Relaxed surfaces of NaLiBeF4 (Pnma)

Miller indices refer to the conventional cell with roughly a = 11.0 Å, b = 6.3 Å, c = 4.7 Å. A slab's termination, or an adsorbate's site, needn't be the most stable one. Unless it was free, the lattice is the bulk crystal's, which may come from another functional.

A (301) slab (16 Be, 64 F, 16 Li and 16 Na atoms), relaxed in r2SCAN:
112
Lattice="6.1301 0 0 0 17.4408 0 0 0 26.1112" pbc="T T F"
F 4.598 15.648 7.621
F 4.598 12.966 7.731
F 3.378 7.298 7.98
F 5.817 7.298 7.98
Na 4.598 9.292 8.141
Be 4.598 6.514 8.178
F 0.245 10.536 8.344
F 2.82 10.536 8.344
Be 4.598 14.371 8.393
Na 4.598 0.217 8.462
F 1.533 4.825 8.74
F 4.598 5.153 8.743
Li 3.231 12.307 8.943
Li 5.964 12.307 8.943
F 1.533 2.199 8.991
Li 0.184 3.694 8.99
Li 2.881 3.694 8.99
F 4.598 2.407 9.074
Na 1.533 6.957 9.136
Be 1.533 10.45 9.177
F 3.324 14.257 9.345
F 5.871 14.257 9.345
Na 1.533 15.52 9.521
F 0.293 0.033 9.662
F 2.772 0.033 9.662
Be 1.533 0.958 9.857
F 1.533 11.882 9.905
F 1.533 9.253 10.166
F 4.598 11.886 10.278
F 4.598 9.278 10.451
Be 4.598 2.684 10.616
F 3.358 3.589 10.859
F 5.837 3.589 10.859
F 0.276 6.796 11.121
F 2.789 6.796 11.121
Na 4.598 5.5 11.187
Be 4.598 10.656 11.194
Na 4.598 14.051 11.252
F 1.533 1.255 11.404
F 4.598 1.44 11.511
Li 0.041 8.722 11.537
Li 3.024 8.722 11.537
Li 3.071 0.025 11.651
Li 6.124 0.025 11.651
F 1.533 15.974 11.78
F 4.598 16.194 11.893
Be 1.533 6.745 12.045
Na 1.533 3.436 12.086
F 3.343 10.61 12.101
F 5.853 10.61 12.101
Na 1.533 11.898 12.188
F 0.287 13.829 12.493
F 2.778 13.829 12.493
F 1.533 8.171 12.713
Be 1.533 14.74 12.685
F 1.533 5.587 13.037
F 4.598 8.224 13.074
F 4.598 5.64 13.398
Be 4.598 16.512 13.426
F 3.352 17.423 13.618
F 5.843 17.423 13.618
Na 4.598 1.913 13.924
F 0.278 3.201 14.01
F 2.787 3.201 14.01
Na 4.598 10.375 14.026
Be 4.598 7.067 14.066
F 1.533 15.058 14.219
F 4.598 15.278 14.331
Li 0.006 13.786 14.461
Li 3.059 13.786 14.461
Li 3.106 5.089 14.574
Li 6.09 5.089 14.574
F 1.533 12.371 14.6
F 4.598 12.556 14.707
Be 1.533 3.155 14.918
Na 1.533 8.312 14.924
Na 1.533 17.201 14.859
F 3.341 7.015 14.99
F 5.854 7.015 14.99
F 0.293 10.223 15.252
F 2.772 10.223 15.252
Be 1.533 11.127 15.495
F 1.533 4.533 15.66
F 1.533 1.926 15.834
F 4.598 4.558 15.945
F 4.598 1.93 16.206
Be 4.598 12.853 16.254
F 3.358 13.778 16.449
F 5.837 13.778 16.449
Na 4.598 15.732 16.59
F 0.259 16.995 16.766
F 2.806 16.995 16.766
Be 4.598 3.361 16.934
Na 4.598 6.854 16.975
F 1.533 11.404 17.037
Li 3.249 10.118 17.121
Li 5.946 10.118 17.121
F 4.598 11.612 17.121
Li 0.166 1.504 17.169
Li 2.899 1.504 17.169
F 1.533 8.658 17.368
F 4.598 8.986 17.371
Na 1.533 13.594 17.649
Be 1.533 16.881 17.718
F 3.311 3.276 17.767
F 5.885 3.276 17.767
Be 1.533 7.297 17.933
Na 1.533 4.519 17.971
F 0.313 6.513 18.131
F 2.752 6.513 18.131
F 1.533 0.846 18.38
F 1.533 15.604 18.49

A (121) slab (20 Be, 80 F, 20 Li and 20 Na atoms), relaxed in r2SCAN with the first 48 atoms held:
140
Lattice="11.0446 0 0 3.8211 10.9896 0 0 0 27.1941" pbc="T T F"
F 7.603 5.159 11.506
Na 6.704 2.966 11.6
F 2.017 5.382 11.603
Be 2.589 6.842 11.559
F 4.865 4.372 11.654
Na 8.371 8.423 11.758
F 5.628 1.001 11.869
F 11.215 1.243 11.883
F 2.639 1.989 11.91
F 10.21 9.702 12.344
F 8.477 1.879 12.37
F 5.003 9.592 12.804
F 7.472 10.338 12.831
F 13.058 10.58 12.845
Na 10.316 3.158 12.956
F 5.626 6.199 13.111
F 2.777 7.209 13.06
Na 11.983 8.615 13.114
Be 5.054 4.739 13.155
F 11.084 6.422 13.208
Be 8.665 0.874 13.544
F 8.615 7.099 13.52
Li 0 0 13.597
Li 5.522 0 13.597
Li 1.911 5.495 13.597
Li 7.433 5.495 13.597
F 6.251 3.89 13.674
Be 6.2 10.115 13.651
F 3.782 4.568 13.986
Be 9.812 6.251 14.039
Na 2.883 2.374 14.08
F 12.089 3.78 14.134
F 9.24 4.79 14.083
Na 4.55 7.832 14.238
F 1.807 0.409 14.349
F 7.394 0.651 14.363
F 9.862 1.397 14.39
F 6.389 9.111 14.824
F 4.656 1.287 14.85
F 12.227 9.001 15.285
F 3.651 9.747 15.311
F 9.237 9.989 15.325
Na 6.494 2.566 15.436
F 10.001 6.618 15.54
Be 12.277 4.147 15.635
F 12.849 5.608 15.591
Na 8.162 8.024 15.594
F 7.263 5.83 15.688
F 5.115 3.152 7.377
F 8.839 0.039 7.801
F 5.784 0.715 7.886
F 11.289 1.036 8.024
Na 8.863 9.667 8.132
Na 6.752 4.361 8.15
F 13.341 7.355 8.184
F 10.46 8.295 8.271
Be 5.2 2.052 8.396
F 7.747 7.662 8.385
Be 12.821 6.022 8.515
F 5.25 8.344 8.584
Be 9.998 0.537 8.66
Li 1.946 1.3 8.72
F 2.907 5.102 8.729
Li 9.519 6.91 8.738
Li 7.48 0.986 8.766
F 11.439 5.608 8.785
Li 4.076 6.845 8.788
Na 12.267 9.112 9.044
Na 10.519 3.534 9.126
F 5.842 6.051 9.138
Be 6.432 7.532 9.123
F 3.846 1.808 9.162
F 8.676 4.961 9.151
F 6.371 2.524 9.41
F 9.305 1.741 9.47
F 14.036 10.451 9.798
F 1.252 2.59 9.978
F 1.988 0.245 10.334
F 8.792 10.192 10.33
Na 3.174 3.714 10.419
F 11.278 10.895 10.353
Na 4.718 9.297 10.594
Be 8.872 5.314 10.66
F 9.458 6.764 10.67
F 3.864 7.029 10.738
F 6.561 7.842 10.653
F 12.443 7.662 10.988
Li 3.799 0.556 11.109
Li 9.314 0.612 11.093
Be 1.43 1.509 11.085
Li 5.746 6.132 11.139
F 10.078 4.475 11.179
Be 10.003 10.695 11.168
Li 11.204 6.12 11.267
Li 3.661 4.87 15.927
Be 4.863 0.295 16.026
F 4.788 6.514 16.015
Li 9.119 4.857 16.055
Be 13.435 9.481 16.11
Li 5.552 10.377 16.101
Li 11.066 10.433 16.085
F 2.423 3.328 16.206
F 8.304 3.148 16.541
F 11.002 3.961 16.456
F 5.408 4.225 16.524
Be 5.993 5.675 16.534
Na 10.148 1.692 16.6
F 3.588 0.095 16.841
Na 11.692 7.276 16.775
F 6.074 0.798 16.864
F 12.878 10.744 16.86
F 13.614 8.399 17.216
F 0.83 0.538 17.396
F 5.561 9.249 17.724
F 8.495 8.465 17.784
F 6.189 6.029 18.043
F 11.02 9.182 18.032
Be 8.434 3.458 18.071
F 9.023 4.939 18.057
Na 4.347 7.456 18.068
Na 2.599 1.877 18.151
Li 10.789 4.145 18.406
F 3.427 5.381 18.409
Li 7.386 10.004 18.428
Li 5.347 4.08 18.456
F 11.959 5.888 18.465
Li 12.919 9.69 18.474
Be 4.868 10.453 18.535
F 9.615 2.646 18.61
Be 2.045 4.968 18.679
F 7.119 3.327 18.809
Be 9.666 8.937 18.798
F 4.405 2.695 18.923
F 1.525 3.635 19.01
Na 8.114 6.628 19.044
Na 6.002 1.322 19.062
F 3.577 9.954 19.17
F 9.082 10.275 19.308
F 6.027 10.951 19.393
F 9.751 7.837 19.817

A (321) slab (20 Be, 80 F, 20 Li and 20 Na atoms), relaxed in r2SCAN:
140
Lattice="11.0446 0 0 0.4187 13.1444 0 0 0 25.6364" pbc="T T F"
F 8.922 1.961 7.453
F 5.896 2.889 7.735
F 0.362 2.808 7.956
Na 3.39 6.582 7.978
F 5.083 5.293 8.138
F 6.712 8.05 8.131
F 4.216 8.609 8.225
Be 5.608 9.032 8.227
Na 8.875 13.025 8.186
Be 10.094 2.2 8.424
F 1.54 7.712 8.501
F 6.154 10.37 8.485
Li 7.495 2.67 8.628
Be 5.237 3.848 8.694
F 0.45 10.551 8.703
Li 2.044 2.858 8.783
Li 2.191 9.716 8.757
F 9.622 8.699 8.881
Li 7.894 9.466 8.892
F 3.099 11.208 8.931
F 10.302 0.802 9.147
F 9.017 11.052 9.124
F 3.841 3.427 9.285
Na 6.824 6.14 9.297
Be 10.23 10.053 9.337
Na 1.477 12.548 9.356
F 4.994 0.504 9.5
F 9.417 3.095 9.559
F 7.478 1.123 9.801
F 6.364 3.993 9.839
F 2.02 1.383 9.956
Na 10.561 4.933 10.036
Be 1.674 7.505 10.005
Na 4.888 11.514 10.028
F 2.904 6.543 10.221
F 1.295 3.706 10.407
Be 6.17 0.625 10.456
F 8.713 6.242 10.526
F 2.222 8.852 10.586
Li 3.818 1.333 10.748
F 0.406 7.001 10.72
Li 9.657 8.028 10.692
F 7.61 9.088 10.749
Li 9.417 1.518 10.774
F 5.774 7.254 10.927
F 10.373 9.852 10.892
Li 3.917 8.051 11.025
Be 1.487 2.317 11.101
F 6.785 12.396 11.165
Na 3.173 4.628 11.315
F 5.135 9.576 11.268
Be 6.342 8.625 11.461
Na 8.579 11.16 11.461
F 5.636 1.564 11.604
F 1.585 12.171 11.567
F 0.213 1.83 11.776
F 4.06 12.825 11.884
F 9.661 13.073 11.947
F 2.724 2.476 12.022
Na 6.712 3.466 11.979
Be 8.889 6.047 12.062
Na 1.133 9.991 12.176
F 10.072 5.063 12.277
F 8.505 2.228 12.397
Be 2.786 12.3 12.541
F 9.43 7.413 12.588
F 4.923 4.774 12.66
F 7.597 5.576 12.744
Li 0 0 12.818
Li 5.522 0 12.818
Li 0.209 6.572 12.818
Li 5.732 6.572 12.818
F 3.866 7.568 12.893
F 2.033 5.731 13.049
F 6.54 8.37 12.977
Be 8.677 0.845 13.095
F 2.959 10.916 13.24
F 1.391 8.081 13.359
Na 10.331 3.153 13.46
Be 2.575 7.097 13.574
F 8.739 10.668 13.615
F 1.803 0.072 13.69
Na 4.751 9.678 13.658
F 7.403 0.319 13.752
F 11.25 11.315 13.86
F 5.827 11.58 14.032
F 9.878 0.973 14.07
Na 2.885 1.985 14.176
Be 5.121 4.519 14.175
Na 8.29 8.516 14.321
F 6.328 3.568 14.368
F 4.679 0.749 14.471
Be 9.976 10.828 14.536
Li 7.547 5.093 14.611
F 1.09 3.292 14.744
F 5.689 5.891 14.71
F 3.853 4.056 14.887
Li 1.806 5.116 14.944
F 11.058 6.144 14.917
Li 2.047 11.626 14.863
Li 7.645 11.811 14.889
F 9.242 4.293 15.05
F 2.75 6.902 15.111
F 10.169 9.439 15.229
Be 5.294 12.519 15.18
F 8.559 6.601 15.415
Na 6.575 1.63 15.608
Be 9.789 5.639 15.631
Na 0.903 8.211 15.6
F 9.444 11.761 15.68
F 5.099 9.151 15.797
F 3.985 12.021 15.835
F 2.046 10.049 16.078
F 6.469 12.641 16.136
Na 9.987 0.597 16.28
Be 1.233 3.092 16.3
Na 4.639 7.004 16.339
F 7.622 9.717 16.351
F 2.446 2.092 16.512
F 1.161 12.342 16.489
F 8.364 1.936 16.705
Li 3.569 3.678 16.744
F 1.842 4.445 16.755
F 11.013 2.593 16.933
Li 9.273 3.428 16.879
Be 6.226 9.296 16.942
Li 9.419 10.286 16.853
Li 3.968 10.475 17.008
F 9.924 5.432 17.135
F 5.309 2.775 17.151
Be 1.369 10.945 17.212
Be 5.855 4.112 17.41
F 7.248 4.536 17.411
Na 2.588 0.12 17.451
F 4.751 5.094 17.505
F 6.38 7.851 17.498
Na 8.073 6.562 17.658
F 11.101 10.336 17.68
F 5.567 10.255 17.901
F 2.541 11.183 18.184

A (101) slab (12 Be, 48 F, 12 Li and 12 Na atoms), relaxed in r2SCAN:
84
Lattice="6.1301 0 0 0 11.6349 0 0 0 27.4813" pbc="T T F"
Li 2.807 11.311 7.807
F 2.914 3.795 7.871
F 0.346 3.853 7.895
Li 6.017 5.579 7.938
F 1.526 10.19 8.19
F 4.458 10.596 8.18
Na 4.673 2.753 8.544
Be 1.707 4.262 8.624
F 1.524 5.839 8.643
Na 4.537 8.502 8.845
F 4.742 6.268 8.983
F 3.334 0.91 9.06
F 5.821 0.94 9.16
Be 4.64 0.009 9.336
Be 1.479 9.674 9.609
F 0.244 8.795 9.924
F 2.733 8.805 9.948
F 1.656 3.736 10.105
Na 1.52 1.388 10.307
F 4.659 4.021 10.352
Be 4.645 5.584 10.367
Na 1.544 6.995 10.596
F 1.492 10.761 10.741
F 4.573 10.99 10.733
F 3.376 5.945 11.162
F 5.877 5.938 11.24
Li 3.022 4.006 11.522
Li 3.03 9.805 11.62
Li 6.106 9.784 11.629
Li 6.116 4.03 11.715
F 0.31 2.112 12.142
F 2.809 2.108 12.107
F 1.497 8.577 12.457
F 4.568 8.822 12.456
Na 4.614 0.932 12.613
F 1.568 4.084 12.903
Be 1.572 2.515 12.965
Na 4.578 6.63 13
F 4.655 4.265 13.11
F 5.819 10.747 13.33
F 3.33 10.759 13.316
Be 4.567 9.866 13.627
Be 1.502 7.963 13.854
F 0.265 7.07 14.166
F 2.754 7.082 14.151
F 1.59 1.929 14.372
Be 4.637 3.679 14.517
Na 1.513 11.199 14.482
F 4.633 2.111 14.578
Na 1.549 5.262 14.868
F 1.503 9.007 15.026
F 4.562 9.252 15.025
F 3.375 4.082 15.339
F 5.874 4.086 15.374
Li 3.051 2.164 15.767
Li 3.041 8.045 15.852
Li 6.095 8.024 15.861
Li 6.087 2.188 15.959
F 2.812 0.256 16.241
F 0.311 0.249 16.319
F 1.508 6.839 16.749
F 4.557 7.068 16.74
Na 4.609 10.834 16.885
Be 1.58 0.61 17.114
F 1.594 2.173 17.129
Na 4.586 4.806 17.174
F 4.721 2.458 17.376
F 5.798 9.024 17.533
F 3.309 9.034 17.557
Be 4.544 8.155 17.873
Be 1.575 6.185 18.145
F 2.756 5.254 18.321
F 0.269 5.284 18.422
F 1.677 11.561 18.498
Na 1.472 9.327 18.636
F 4.59 0.355 18.838
Be 4.772 1.932 18.857
Na 1.608 3.441 18.937
F 1.393 7.233 19.301
F 4.591 7.639 19.292
Li 2.952 0.615 19.544
F 3.411 2.341 19.586
F 5.979 2.399 19.61
Li 5.872 6.518 19.675

A (121) slab (20 Be, 80 F, 20 Li and 20 Na atoms), relaxed in r2SCAN with the first 64 atoms held:
140
Lattice="11.0446 0 0 3.8211 10.9896 0 0 0 28.7343" pbc="T T F"
Be 1.442 1.466 11.834
F 12.436 7.691 11.81
Li 3.821 0.592 11.887
Li 9.343 0.592 11.887
Li 5.732 6.086 11.887
Li 11.254 6.086 11.887
Be 10.021 10.707 11.941
F 10.072 4.482 11.964
F 7.603 5.159 12.276
Be 2.589 6.842 12.329
Na 6.704 2.966 12.37
F 4.865 4.372 12.424
F 2.017 5.382 12.373
Na 8.371 8.423 12.528
F 5.628 1.001 12.639
F 11.215 1.243 12.653
F 2.639 1.989 12.68
F 8.477 1.879 13.14
F 10.21 9.702 13.114
F 5.003 9.592 13.575
F 7.472 10.338 13.601
F 13.058 10.58 13.615
Na 10.316 3.158 13.726
F 2.777 7.209 13.83
Be 5.054 4.739 13.925
F 5.626 6.199 13.881
Na 11.983 8.615 13.884
F 11.084 6.422 13.978
Be 8.665 0.874 14.314
F 8.615 7.099 14.291
Li 0 0 14.367
Li 5.522 0 14.367
F 6.251 3.89 14.444
Li 1.911 5.495 14.367
Li 7.433 5.495 14.367
Be 6.2 10.115 14.421
F 3.782 4.568 14.756
Be 9.812 6.251 14.809
Na 2.883 2.374 14.85
F 12.089 3.78 14.904
F 9.24 4.79 14.853
Na 4.55 7.832 15.008
F 1.807 0.409 15.119
F 7.394 0.651 15.133
F 9.862 1.397 15.16
F 4.656 1.287 15.62
F 6.389 9.111 15.594
F 12.227 9.001 16.055
F 3.651 9.747 16.081
F 9.237 9.989 16.095
Na 6.494 2.566 16.206
F 10.001 6.618 16.31
Be 12.277 4.147 16.405
F 12.849 5.608 16.361
Na 8.162 8.024 16.364
F 7.263 5.83 16.458
Be 4.844 0.283 16.794
Li 3.612 4.903 16.847
Li 9.134 4.903 16.847
F 4.794 6.508 16.771
Li 5.522 10.398 16.847
Li 11.045 10.398 16.847
F 2.429 3.299 16.924
Be 13.424 9.524 16.901
F 12.364 5.038 7.647
Na 3.114 3.783 7.75
F 5.224 3.303 7.885
F 5.895 0.915 8.546
F 12.696 10.836 8.615
F 11.298 0.935 8.736
F 13.189 7.297 8.812
Na 6.803 4.439 8.906
Be 12.63 5.858 8.896
Be 5.187 2.172 8.971
F 7.681 7.242 9.02
F 3.633 2.035 9.328
F 5.226 8.245 9.297
Be 10.021 0.474 9.42
Li 7.472 0.814 9.436
Li 1.94 1.121 9.431
Li 9.344 6.636 9.504
F 2.847 5.122 9.554
Li 3.902 6.821 9.584
F 11.327 5.847 9.778
Be 6.388 7.388 9.809
Na 10.569 3.552 9.862
F 5.686 5.949 9.93
F 8.689 4.866 9.951
Na 12.454 9.027 9.965
F 9.308 1.705 10.147
F 6.018 2.733 10.188
F 14.113 10.451 10.616
F 1.26 2.522 10.705
F 2.059 0.227 11.101
F 8.824 10.227 11.11
F 11.317 10.885 11.129
Na 3.143 3.749 11.225
F 6.608 7.758 11.324
Na 4.833 9.243 11.336
F 9.413 6.767 11.389
Be 8.872 5.296 11.458
F 3.846 7.081 11.51
F 11.019 3.909 17.225
F 5.453 4.222 17.346
Be 5.994 5.693 17.276
Na 10.033 1.746 17.398
F 8.258 3.231 17.41
Na 11.722 7.24 17.51
F 3.549 0.104 17.606
F 6.042 0.763 17.625
F 12.807 10.762 17.633
F 13.605 8.468 18.029
F 0.753 0.539 18.119
F 8.848 8.257 18.546
F 5.558 9.285 18.588
Na 2.411 1.962 18.77
F 9.18 5.041 18.804
F 6.176 6.124 18.783
Be 8.478 3.601 18.926
Na 4.297 7.438 18.872
F 3.539 5.143 18.956
Li 10.963 4.169 19.15
Li 5.522 4.354 19.231
F 12.019 5.867 19.18
Li 12.925 9.868 19.303
Li 7.394 10.175 19.298
Be 4.845 10.516 19.314
F 9.64 2.745 19.437
F 11.232 8.955 19.406
F 7.185 3.748 19.714
Be 2.235 5.131 19.838
Na 8.063 6.551 19.828
Be 9.679 8.818 19.764
F 1.677 3.693 19.922
F 3.568 10.055 19.998
F 2.169 0.153 20.12
F 8.97 10.074 20.188
F 9.642 7.687 20.85
Na 11.752 7.206 20.984
F 2.502 5.952 21.088

A (321) slab (20 Be, 80 F, 20 Li and 20 Na atoms), relaxed in r2SCAN with the first 66 atoms held:
140
Lattice="11.0446 0 0 0.4187 13.1444 0 0 0 27.5599" pbc="T T F"
F 6.044 10.375 11.522
F 1.463 7.749 11.557
Li 2.12 2.967 11.706
Li 7.642 2.967 11.706
F 4.201 8.534 11.717
Li 2.329 9.539 11.706
Li 7.852 9.539 11.706
F 0.458 10.545 11.696
F 9.659 8.704 11.891
F 3.196 11.33 11.856
Be 5.263 3.797 11.987
F 10.21 0.764 12.134
F 9.034 11.054 12.241
Na 6.913 6.134 12.305
Be 10.231 10.073 12.401
Na 1.357 12.611 12.437
F 5.003 0.489 12.519
F 9.45 3.062 12.557
F 3.991 3.282 12.661
F 7.472 1.169 12.825
F 2.014 1.389 12.929
F 6.46 3.962 12.968
Na 10.525 4.984 13.05
Be 1.651 7.523 13.085
F 2.848 6.541 13.245
Na 4.969 11.462 13.182
F 1.253 3.687 13.353
Be 6.2 0.654 13.5
F 8.686 6.266 13.63
F 2.223 8.892 13.595
Li 3.821 1.484 13.78
Li 9.343 1.484 13.78
F 0.38 7.051 13.791
Li 4.03 8.056 13.78
Li 9.553 8.056 13.78
F 7.681 9.061 13.769
F 10.419 9.846 13.929
F 5.838 7.22 13.964
Be 1.442 2.313 14.06
F 6.807 12.425 14.207
F 5.213 9.571 14.314
Na 3.092 4.65 14.378
Be 6.41 8.589 14.475
Na 8.581 11.128 14.51
F 5.628 1.579 14.631
F 1.601 12.15 14.592
F 0.17 1.798 14.735
F 4.07 12.83 14.898
F 2.639 2.478 15.041
F 9.656 13.049 15.003
Na 6.704 3.5 15.123
Be 8.875 6.039 15.159
F 10.072 5.057 15.319
Na 1.148 9.978 15.255
F 8.477 2.203 15.426
Be 2.798 12.315 15.573
F 4.865 4.782 15.704
F 9.447 7.408 15.669
F 3.86 7.577 15.843
Li 0 0 15.853
Li 5.522 0 15.853
F 7.603 5.567 15.864
Li 0.209 6.572 15.853
Li 5.732 6.572 15.853
F 2.017 5.736 16.038
F 6.598 8.362 16.003
F 8.631 10.198 7.538
F 1.601 3.506 8.386
Na 7.557 8.487 8.637
F 9.637 4.389 8.752
Be 9.244 10.604 8.838
F 4.132 4.231 8.887
Na 1.054 1.393 9.052
F 10.034 11.922 9.144
Be 2.779 3.715 9.349
F 8.722 6.745 9.259
F 10.304 9.537 9.294
F 5.425 9.16 9.466
Li 0.213 4.21 9.615
Li 5.829 4.37 9.699
Li 0.558 10.847 9.747
Li 6.004 10.905 9.703
Be 8.991 5.308 9.765
F 2.418 10.26 9.803
F 7.955 10.602 9.825
F 4.458 12.027 9.753
F 2.922 2.299 10.07
F 1.965 12.653 10.095
Na 10.602 7.601 10.259
Be 3.069 11.564 10.306
Na 4.563 0.987 10.449
F 7.672 4.748 10.423
F 8.768 1.911 10.478
F 2.153 4.617 10.497
F 0.2 2.623 10.733
F 10.18 5.462 10.849
F 5.788 2.834 10.866
Na 8.985 12.838 10.933
Na 3.297 6.463 11.004
Be 5.508 8.964 11.002
F 6.724 8.039 11.221
F 5.07 5.179 11.305
Be 9.957 2.123 11.414
Be 8.73 0.844 16.146
F 1.337 8.073 16.339
F 2.991 10.932 16.255
Na 10.121 3.273 16.626
Be 2.553 7.147 16.557
Na 4.763 9.648 16.556
F 1.854 0.133 16.694
F 8.926 10.649 16.711
F 7.442 0.344 16.827
F 9.919 1.056 17.082
Na 3.08 1.98 17.111
F 0.389 11.364 17.136
F 5.908 11.495 17.063
Be 4.992 4.547 17.254
Na 8.503 8.511 17.301
F 4.72 0.669 17.489
F 6.096 3.458 17.465
F 11.15 5.51 17.735
F 3.603 4.084 17.807
Li 7.503 5.265 17.813
F 5.643 5.852 17.757
Be 10.115 10.804 17.795
Li 2.057 5.207 17.856
Li 2.232 11.741 17.861
Li 7.848 11.902 17.945
F 2.636 6.952 18.094
Be 5.282 12.396 18.211
F 8.801 6.574 18.266
F 10.383 9.367 18.301
F 9.072 4.189 18.416
Na 6.588 1.574 18.508
Be 9.861 5.508 18.722
F 3.929 11.881 18.672
F 9.469 11.723 18.808
Na 0.504 7.625 18.923
F 6.46 12.606 19.173
F 10.475 5.914 20.022

A (021) slab (20 Be, 80 F, 20 Li and 20 Na atoms), relaxed in r2SCAN:
140
Lattice="10.6897 0 0 0 11.0446 0 0 0 27.5661" pbc="T T F"
F 6.002 7.13 7.507
F 6.973 9.567 7.528
F 5.614 1.457 7.621
Na 8.269 2.721 7.701
F 6.353 3.859 7.695
F 1.856 9.942 7.969
Li 5.623 5.509 8.127
Na 3.024 8.088 8.113
Li 5.713 10.782 8.086
Be 6.244 8.424 8.233
Be 5.58 2.736 8.397
F 4.834 9.122 8.6
F 9.002 1.004 8.654
F 10.204 8.973 8.655
F 10.035 3.587 8.763
F 4.247 3.211 8.938
F 9.175 6.031 8.88
F 3.7 6.102 8.889
Be 0.869 9.581 9.052
Na 8.406 10.075 9.233
Na 2.307 4.269 9.305
Li 10.403 1.682 9.467
Li 10.481 7.331 9.522
Be 9.881 4.868 9.572
F 6.875 8.26 9.661
F 6.474 2.451 9.818
F 1.509 8.284 9.781
F 5.771 5.392 10.024
F 0.585 5.469 10.006
F 0.716 10.783 10.043
F 6.048 10.977 9.982
F 1.464 2.496 10.286
Be 4.358 6.006 10.304
Na 2.779 0.648 10.44
Li 5.334 9.113 10.535
Na 7.706 6.448 10.593
Be 6.03 1.223 10.767
Li 5.038 3.641 10.785
F 9.144 4.64 10.946
F 3.609 4.881 11.086
F 4.411 7.318 11.076
F 4.629 1.723 11.248
F 10.057 1.796 11.366
F 9.781 7.371 11.351
F 9.067 9.837 11.43
F 3.724 9.989 11.466
Be 0.8 2.335 11.689
Na 2.327 8.156 11.802
Li 10.64 10.996 11.832
Li 10.646 5.516 11.899
Na 8.229 2.932 11.973
F 6.865 1.165 12.055
Be 9.749 8.665 12.172
F 1.509 1.136 12.37
F 0.789 3.628 12.516
F 6.018 3.789 12.478
F 5.848 9.255 12.47
F 6.799 6.244 12.63
F 0.478 9.217 12.569
Be 4.43 9.817 12.837
F 1.458 6.41 12.873
Li 5.212 1.842 13.13
Na 2.822 4.578 13.137
Li 5.302 7.467 13.127
Na 7.683 10.387 13.158
Be 6.081 5.062 13.339
F 9.037 8.498 13.543
F 3.733 8.622 13.558
F 4.468 0.051 13.678
F 4.693 5.66 13.747
F 10.038 5.594 13.819
F 9.813 0.159 13.888
F 9.078 2.632 14.008
F 3.692 2.756 14.023
Be 0.737 6.192 14.227
Na 2.338 0.867 14.408
Li 10.647 3.787 14.439
Na 8.166 6.676 14.429
Li 10.556 9.412 14.436
Be 9.774 1.437 14.729
F 6.803 4.844 14.694
F 1.455 5.01 14.936
F 5.823 2.037 14.997
F 0.503 1.999 15.096
F 0.673 7.465 15.088
F 6.134 7.626 15.051
F 6.854 10.118 15.196
Be 4.404 2.589 15.394
F 1.52 10.089 15.511
Na 2.884 8.322 15.593
Li 5.295 0.258 15.734
Li 5.301 5.738 15.667
Na 7.672 3.098 15.764
Be 6.145 8.919 15.877
F 9.069 1.265 16.1
F 3.722 1.417 16.136
F 4.436 3.883 16.215
F 4.712 9.458 16.2
F 9.973 9.531 16.318
F 9.756 3.936 16.491
F 8.954 6.373 16.48
F 3.799 6.614 16.62
Li 10.383 7.613 16.781
Be 0.685 10.031 16.8
Li 10.679 2.141 17.031
Na 2.361 4.806 16.973
Na 8.124 10.606 17.126
Be 9.703 5.248 17.262
F 6.809 8.758 17.28
F 6.061 0.471 17.523
F 0.426 5.862 17.542
F 0.703 0.276 17.584
F 5.93 5.785 17.56
F 1.129 8.803 17.748
F 6.853 2.969 17.785
F 1.53 2.994 17.905
Li 5.136 3.923 18.044
Be 4.536 6.386 17.994
Li 5.058 9.572 18.099
Na 3.061 1.179 18.333
Na 7.652 6.985 18.261
Be 6.214 1.673 18.514
F 9.592 8.043 18.628
F 3.83 5.223 18.686
F 9.045 5.152 18.677
F 4.69 7.666 18.803
F 4.859 2.281 18.911
F 3.657 10.25 18.912
F 10.179 2.132 18.966
Be 0.235 8.518 19.169
Be 0.899 2.83 19.333
Li 0.278 5.745 19.439
Li 0.368 0.472 19.48
Na 8.369 3.166 19.454
F 7.201 1.312 19.597
F 1.008 7.395 19.871
Na 2.924 8.533 19.865
F 0.269 9.797 19.945
F 1.628 1.687 20.038
F 0.657 4.124 20.059

A (100) slab (4 Be, 16 F, 4 Li and 4 Na atoms), relaxed in r2SCAN:
28
Lattice="4.5936 0 0 0 6.1301 0 0 0 25.0082" pbc="T T F"
Na 2.491 4.598 7.755
F 3.387 0.281 8.261
F 3.387 2.784 8.261
Be 2.803 1.533 8.958
F 1.284 1.533 9.099
F 1.061 4.598 9.306
Li 0.049 0.085 9.817
Li 0.049 2.98 9.817
F 3.488 1.533 10.386
F 3.295 4.598 10.635
Be 1.781 4.598 10.729
F 1.181 3.348 11.414
F 1.181 5.847 11.414
Na 2.125 1.533 12.221
Na 4.422 4.598 12.787
F 3.478 0.283 13.595
F 3.478 2.782 13.595
Be 4.078 1.533 14.279
F 0.999 1.533 14.373
F 1.191 4.598 14.622
Li 2.346 3.15 15.191
Li 2.346 6.045 15.191
F 3.358 1.533 15.702
F 3.581 4.598 15.91
Be 0.506 4.598 16.051
F 1.09 3.346 16.747
F 1.09 5.849 16.747
Na 0.194 1.533 17.253
